Relaxed structures: Fm-3m CdO(100) on Pm-3m SrTiO3(100)

5 cells of CdO(100) on 4 of SrTiO3(100), with [031] along [010]; the film is strained by +4.9% and +4.9% in the plane and −4.0% along its normal. The learned potential PET-MAD placed the film on the substrate, for up to three pairs of terminations. DFT then relaxed up to 6 Å on each side of the interface, with the rest of the substrate held and the rest of the film rigid, and the same atoms of each slab alone.

The strained slab of Fm-3m CdO(100) alone (50 Cd and 50 O atoms), relaxed in r2SCAN+rVV10:
100
Lattice="7.804 0 0 0 7.804 0 0 0 33.6" pbc="T T F"
O 3.899 0.004 6.652
Cd 1.564 0.781 6.678
O 7.021 1.565 6.652
Cd 4.685 2.342 6.678
O 2.338 3.126 6.652
Cd 0.003 3.902 6.678
O 5.46 4.687 6.652
Cd 3.124 5.463 6.678
O 0.777 6.248 6.652
Cd 6.246 7.024 6.678
Cd 3.902 0 8.907
O 1.559 0.785 8.916
Cd 7.023 1.561 8.907
O 4.681 2.346 8.916
Cd 2.341 3.122 8.907
O 7.803 3.906 8.916
Cd 5.463 4.682 8.907
O 3.12 5.467 8.916
Cd 0.78 6.243 8.907
O 6.242 7.028 8.916
O 3.902 0.003 11.153
Cd 1.561 0.784 11.153
O 7.024 1.564 11.153
Cd 4.683 2.345 11.153
O 2.342 3.125 11.153
Cd 0 3.905 11.153
O 5.463 4.686 11.153
Cd 3.122 5.466 11.153
O 0.781 6.246 11.153
Cd 6.244 7.027 11.153
Cd 3.902 0.003 13.412
O 1.561 0.784 13.412
Cd 7.024 1.564 13.412
O 4.683 2.345 13.412
Cd 2.342 3.125 13.412
O 0 3.905 13.412
Cd 5.463 4.686 13.412
O 3.122 5.466 13.412
Cd 0.781 6.246 13.412
O 6.244 7.027 13.412
O 3.902 0.003 15.67
Cd 1.561 0.784 15.67
O 7.024 1.564 15.67
Cd 4.683 2.345 15.67
O 2.342 3.125 15.67
Cd 0 3.905 15.67
O 5.463 4.686 15.67
Cd 3.122 5.466 15.67
O 0.781 6.246 15.67
Cd 6.244 7.027 15.67
Cd 3.902 0.003 17.929
O 1.561 0.784 17.929
Cd 7.024 1.564 17.929
O 4.683 2.345 17.929
Cd 2.342 3.125 17.929
O 0 3.905 17.929
Cd 5.463 4.686 17.929
O 3.122 5.466 17.929
Cd 0.781 6.246 17.929
O 6.244 7.027 17.929
O 3.902 0.003 20.187
Cd 1.561 0.784 20.187
O 7.024 1.564 20.187
Cd 4.683 2.345 20.187
O 2.342 3.125 20.187
Cd 0 3.905 20.187
O 5.463 4.686 20.187
Cd 3.122 5.466 20.187
O 0.781 6.246 20.187
Cd 6.244 7.027 20.187
Cd 3.902 0.003 22.445
O 1.561 0.784 22.445
Cd 7.024 1.564 22.445
O 4.683 2.345 22.445
Cd 2.342 3.125 22.445
O 0 3.905 22.445
Cd 5.463 4.686 22.445
O 3.122 5.466 22.445
Cd 0.781 6.246 22.445
O 6.244 7.027 22.445
O 3.899 0.003 24.685
Cd 1.563 0.782 24.692
O 7.02 1.564 24.685
Cd 4.684 2.343 24.692
O 2.338 3.125 24.685
Cd 0.002 3.904 24.692
O 5.46 4.686 24.685
Cd 3.124 5.465 24.692
O 0.777 6.246 24.685
Cd 6.245 7.025 24.692
Cd 3.908 0.003 26.921
O 1.557 0.783 26.948
Cd 7.03 1.564 26.921
O 4.678 2.344 26.948
Cd 2.348 3.125 26.921
O 7.8 3.905 26.948
Cd 5.469 4.686 26.921
O 3.118 5.466 26.948
Cd 0.787 6.246 26.921
O 6.239 7.027 26.948

The interface (50 Cd, 110 O, 20 Sr and 20 Ti atoms), relaxed in r2SCAN+rVV10:
200
Lattice="7.804 0 0 0 7.804 0 0 0 53.76" pbc="T T F"
O 1.989 0.034 6.826
O 5.891 0.034 6.826
O 0.046 1.979 6.832
O 3.948 1.979 6.832
O 1.989 3.936 6.826
O 5.891 3.936 6.826
O 0.046 5.881 6.832
O 3.948 5.881 6.832
Ti 1.89 1.905 6.92
Ti 5.792 1.905 6.92
Ti 1.89 5.807 6.92
Ti 5.792 5.807 6.92
Sr 3.867 3.886 8.66
Sr 7.769 3.886 8.66
Sr 3.867 7.788 8.66
Sr 7.769 7.788 8.66
O 1.97 1.957 8.76
O 5.872 1.957 8.76
O 1.97 5.859 8.76
O 5.872 5.859 8.76
O 1.979 0.001 10.711
O 5.881 0.001 10.711
Ti 1.908 1.948 10.728
Ti 5.81 1.948 10.728
O 0.022 1.952 10.71
O 3.924 1.952 10.71
O 1.979 3.902 10.711
O 5.881 3.902 10.711
Ti 1.908 5.85 10.728
Ti 5.81 5.85 10.728
O 0.022 5.854 10.71
O 3.924 5.854 10.71
Sr 0 0 12.65
Sr 3.902 0 12.65
O 1.951 1.951 12.65
O 5.853 1.951 12.65
Sr 0 3.902 12.65
Sr 3.902 3.902 12.65
O 1.951 5.853 12.65
O 5.853 5.853 12.65
O 1.951 0 14.601
O 5.853 0 14.601
O 0 1.951 14.601
Ti 1.951 1.951 14.601
O 3.902 1.951 14.601
Ti 5.853 1.951 14.601
O 1.951 3.902 14.601
O 5.853 3.902 14.601
O 0 5.853 14.601
Ti 1.951 5.853 14.601
O 3.902 5.853 14.601
Ti 5.853 5.853 14.601
Sr 0 0 16.552
Sr 3.902 0 16.552
O 1.951 1.951 16.552
O 5.853 1.951 16.552
Sr 0 3.902 16.552
Sr 3.902 3.902 16.552
O 1.951 5.853 16.552
O 5.853 5.853 16.552
O 1.951 0 18.503
O 5.853 0 18.503
O 0 1.951 18.503
Ti 1.951 1.951 18.503
O 3.902 1.951 18.503
Ti 5.853 1.951 18.503
O 1.951 3.902 18.503
O 5.853 3.902 18.503
O 0 5.853 18.503
Ti 1.951 5.853 18.503
O 3.902 5.853 18.503
Ti 5.853 5.853 18.503
Sr 0.001 0 20.432
Sr 3.901 -0.001 20.4
O 2.005 1.938 20.447
O 5.838 1.898 20.447
Sr 0.002 3.902 20.402
Sr 3.901 3.902 20.431
O 1.962 5.909 20.446
O 5.798 5.866 20.446
O 0.026 1.942 22.305
O 1.964 3.93 22.306
O 5.838 3.875 22.306
O 7.775 5.861 22.305
Ti 1.946 1.969 22.427
Ti 5.873 1.957 22.423
Ti 1.933 5.845 22.427
Ti 5.862 5.832 22.423
O 1.957 0.026 22.476
O 3.926 1.941 22.476
O 3.876 5.864 22.47
O 5.848 7.78 22.471
Sr 7.8 3.905 24.084
Sr 3.914 7.794 24.076
Sr 0.004 0.009 24.31
O 6.065 1.989 24.345
O 1.908 2.17 24.345
Sr 3.903 3.894 24.308
O 5.882 5.642 24.344
O 1.732 5.819 24.344
O 1.612 0.347 26.643
Cd 6.453 1.912 26.613
O 4.222 2.28 26.638
Cd 1.982 2.578 26.615
O 7.79 3.913 26.579
Cd 5.789 5.252 26.613
O 3.551 5.561 26.646
Cd 1.323 5.908 26.615
O 6.136 7.481 26.642
Cd 3.876 0.019 26.936
Cd 1.432 0.665 28.89
O 6.999 1.653 28.852
Cd 4.536 2.463 28.888
O 2.244 3.132 28.852
Cd 7.785 3.916 28.9
O 5.524 4.7 28.853
Cd 3.232 5.37 28.89
O 0.763 6.178 28.853
Cd 6.328 7.165 28.888
O 3.88 0.02 29.042
Cd 3.882 0.015 31.137
O 1.54 0.795 31.137
Cd 7.003 1.575 31.137
O 4.662 2.356 31.137
Cd 2.321 3.136 31.137
O 7.784 3.917 31.137
Cd 5.442 4.697 31.137
O 3.101 5.477 31.137
Cd 0.76 6.258 31.137
O 6.223 7.038 31.137
O 3.882 0.015 33.396
Cd 1.54 0.795 33.396
O 7.003 1.575 33.396
Cd 4.662 2.356 33.396
O 2.321 3.136 33.396
Cd 7.784 3.917 33.396
O 5.442 4.697 33.396
Cd 3.101 5.477 33.396
O 0.76 6.258 33.396
Cd 6.223 7.038 33.396
Cd 3.882 0.015 35.654
O 1.54 0.795 35.654
Cd 7.003 1.575 35.654
O 4.662 2.356 35.654
Cd 2.321 3.136 35.654
O 7.784 3.917 35.654
Cd 5.442 4.697 35.654
O 3.101 5.477 35.654
Cd 0.76 6.258 35.654
O 6.223 7.038 35.654
O 3.882 0.015 37.913
Cd 1.54 0.795 37.913
O 7.003 1.575 37.913
Cd 4.662 2.356 37.913
O 2.321 3.136 37.913
Cd 7.784 3.917 37.913
O 5.442 4.697 37.913
Cd 3.101 5.477 37.913
O 0.76 6.258 37.913
Cd 6.223 7.038 37.913
Cd 3.882 0.015 40.171
O 1.54 0.795 40.171
Cd 7.003 1.575 40.171
O 4.662 2.356 40.171
Cd 2.321 3.136 40.171
O 7.784 3.917 40.171
Cd 5.442 4.697 40.171
O 3.101 5.477 40.171
Cd 0.76 6.258 40.171
O 6.223 7.038 40.171
O 3.882 0.015 42.43
Cd 1.54 0.795 42.43
O 7.003 1.575 42.43
Cd 4.662 2.356 42.43
O 2.321 3.136 42.43
Cd 7.784 3.917 42.43
O 5.442 4.697 42.43
Cd 3.101 5.477 42.43
O 0.76 6.258 42.43
Cd 6.223 7.038 42.43
Cd 3.883 0.013 44.676
O 1.537 0.795 44.669
Cd 7.005 1.574 44.676
O 4.658 2.356 44.669
Cd 2.322 3.135 44.676
O 7.78 3.916 44.669
Cd 5.444 4.695 44.676
O 3.098 5.477 44.669
Cd 0.762 6.256 44.676
O 6.219 7.038 44.669
O 3.877 0.014 46.933
Cd 1.546 0.795 46.906
O 6.999 1.575 46.933
Cd 4.668 2.356 46.906
O 2.316 3.136 46.933
Cd 7.79 3.917 46.906
O 5.438 4.697 46.933
Cd 3.107 5.477 46.906
O 0.755 6.258 46.933
Cd 6.229 7.038 46.906
